Relaxed point defects in CsSe (Pbam)

Each is one defect in a periodic cell, named by the atoms that it adds and removes. Nearby atoms may have rearranged, and its site needn't be the most stable one. Unless it was free, the lattice is the bulk crystal's, which may come from another functional.

One interstitial H atom (Cs24HSe24, charge +1), relaxed in r2SCAN+rVV10:
49
Lattice="11.6756 0 0 5.8378 -10.9951 0 0 0 -13.8471" pbc="T T T"
Cs 12.589 -9.553 -13.842
Cs 13.571 -3.921 -13.845
Cs 4.819 -1.551 -13.844
Cs 10.744 -1.48 -13.827
H 6.567 -6.468 -13.329
Se 6.51 -6.422 -11.784
Se 5.093 -4.525 -11.571
Se 9.489 -10.031 -11.537
Se 15.336 -10.02 -11.541
Se 12.389 -6.449 -11.532
Se 10.898 -4.556 -11.527
Se 2.183 -0.957 -11.527
Se 8.036 -0.945 -11.526
Cs 6.848 -9.497 -9.195
Cs 12.653 -9.495 -9.218
Cs 3.814 -7.084 -9.165
Cs 9.78 -7.068 -9.18
Cs 7.853 -3.893 -9.174
Cs 13.593 -3.938 -9.222
Cs 4.849 -1.527 -9.207
Cs 10.714 -1.52 -9.225
Se 6.582 -6.469 -6.984
Se 9.52 -10.053 -6.918
Se 15.352 -10.051 -6.921
Se 12.436 -6.461 -6.916
Se 5.127 -4.551 -6.936
Se 10.965 -4.554 -6.913
Se 2.188 -0.958 -6.914
Se 8.029 -0.967 -6.915
Cs 6.849 -9.484 -4.61
Cs 12.69 -9.467 -4.618
Cs 9.767 -7.074 -4.631
Cs 3.943 -7.042 -4.562
Cs 7.782 -3.989 -4.558
Cs 13.64 -3.946 -4.624
Cs 4.883 -1.538 -4.626
Cs 10.707 -1.548 -4.62
Se 9.533 -10.067 -2.318
Se 15.353 -10.04 -2.293
Se 12.41 -6.448 -2.324
Se 10.946 -4.537 -2.327
Se 2.2 -0.972 -2.323
Se 8.039 -0.954 -2.307
Se 5.098 -4.53 -2.188
Se 6.539 -6.444 -1.98
Cs 6.863 -9.532 -0.057
Cs 15.308 -7.117 -0.056
Cs 7.911 -3.779 -0.051
Cs 9.789 -7.043 -0.043

One interstitial H atom (Cs24HSe24, charge -1), loosely relaxed in r2SCAN+rVV10:
49
Lattice="11.6756 0 0 5.8378 -10.9951 0 0 0 -13.8471" pbc="T T T"
Cs 4.061 -6.973 -13.709
Cs 7.659 -4.085 -13.71
Se 9.567 -10.107 -11.57
Se 15.388 -10.087 -11.571
Se 6.969 -6.908 -11.572
Se 12.429 -6.478 -11.569
H 5.807 -5.466 -11.572
Se 10.976 -4.56 -11.568
Se 4.728 -4.118 -11.57
Se 2.182 -0.966 -11.566
Se 8.011 -0.959 -11.568
Cs 4.067 -6.967 -9.433
Cs 7.659 -4.077 -9.44
Cs 6.851 -9.542 -9.272
Cs 12.728 -9.425 -9.262
Cs 9.746 -7.1 -9.276
Cs 13.64 -3.943 -9.256
Cs 10.671 -1.608 -9.257
Cs 4.88 -1.498 -9.243
Se 15.368 -10.06 -6.95
Se 9.507 -10.05 -6.905
Se 6.581 -6.478 -6.932
Se 12.43 -6.467 -6.936
Se 5.136 -4.551 -6.933
Se 10.944 -4.571 -6.935
Se 2.209 -0.987 -6.903
Se 8.029 -0.97 -6.949
Cs 3.895 -7.056 -4.651
Cs 6.808 -9.469 -4.647
Cs 12.671 -9.472 -4.649
Cs 9.742 -7.071 -4.642
Cs 7.82 -3.982 -4.645
Cs 13.637 -3.975 -4.642
Cs 4.902 -1.572 -4.643
Cs 10.716 -1.566 -4.646
Se 9.501 -10.055 -2.386
Se 6.579 -6.49 -2.366
Se 12.433 -6.475 -2.352
Se 5.135 -4.563 -2.361
Se 2.203 -0.992 -2.386
Se 15.364 -10.065 -2.347
Se 10.945 -4.58 -2.349
Se 8.024 -0.974 -2.346
Cs 6.846 -9.551 -0.017
Cs 12.727 -9.432 -0.03
Cs 9.746 -7.112 -0.011
Cs 13.638 -3.946 -0.034
Cs 10.662 -1.616 -0.036
Cs 4.879 -1.5 -0.048

One interstitial H atom (Cs24HSe24, atomic moments summing to 0.6 μB), loosely relaxed in r2SCAN+rVV10:
49
Lattice="11.6756 0 0 5.8378 -10.9951 0 0 0 -13.8471" pbc="T T T"
Cs 4.007 -6.995 -13.725
Cs 7.715 -4.048 -13.744
Se 9.499 -10.067 -11.547
Se 15.391 -10.095 -11.539
Se 6.948 -6.902 -11.534
Se 12.461 -6.448 -11.54
Se 11.003 -4.534 -11.538
Se 4.801 -4.139 -11.542
H 3.82 -3.015 -11.533
Se 2.202 -0.96 -11.543
Se 7.989 -0.94 -11.535
Cs 4.01 -6.999 -9.352
Cs 7.721 -4.05 -9.335
Cs 6.811 -9.537 -9.155
Cs 12.734 -9.41 -9.229
Cs 9.772 -7.083 -9.21
Cs 10.649 -1.605 -9.207
Cs 13.598 -3.953 -9.138
Cs 4.902 -1.471 -9.089
Se 9.474 -10.037 -6.867
Se 15.345 -10.049 -6.92
Se 6.555 -6.471 -6.921
Se 12.4 -6.458 -6.884
Se 5.108 -4.55 -6.925
Se 10.909 -4.568 -6.898
Se 2.177 -0.97 -6.869
Se 8.008 -0.955 -6.917
Cs 6.764 -9.451 -4.62
Cs 12.638 -9.454 -4.615
Cs 9.691 -7.072 -4.616
Cs 3.868 -7.045 -4.615
Cs 7.779 -3.963 -4.615
Cs 13.594 -3.958 -4.618
Cs 4.871 -1.56 -4.613
Cs 10.685 -1.556 -4.613
Se 9.471 -10.033 -2.366
Se 12.394 -6.459 -2.351
Se 2.171 -0.965 -2.363
Se 15.341 -10.048 -2.312
Se 6.555 -6.473 -2.314
Se 5.107 -4.55 -2.306
Se 10.907 -4.566 -2.333
Se 8.005 -0.955 -2.311
Cs 6.802 -9.532 -0.081
Cs 13.597 -3.946 -0.093
Cs 4.894 -1.468 -0.142
Cs 12.732 -9.412 -0.001
Cs 9.769 -7.081 -0.02
Cs 10.645 -1.604 -0.019
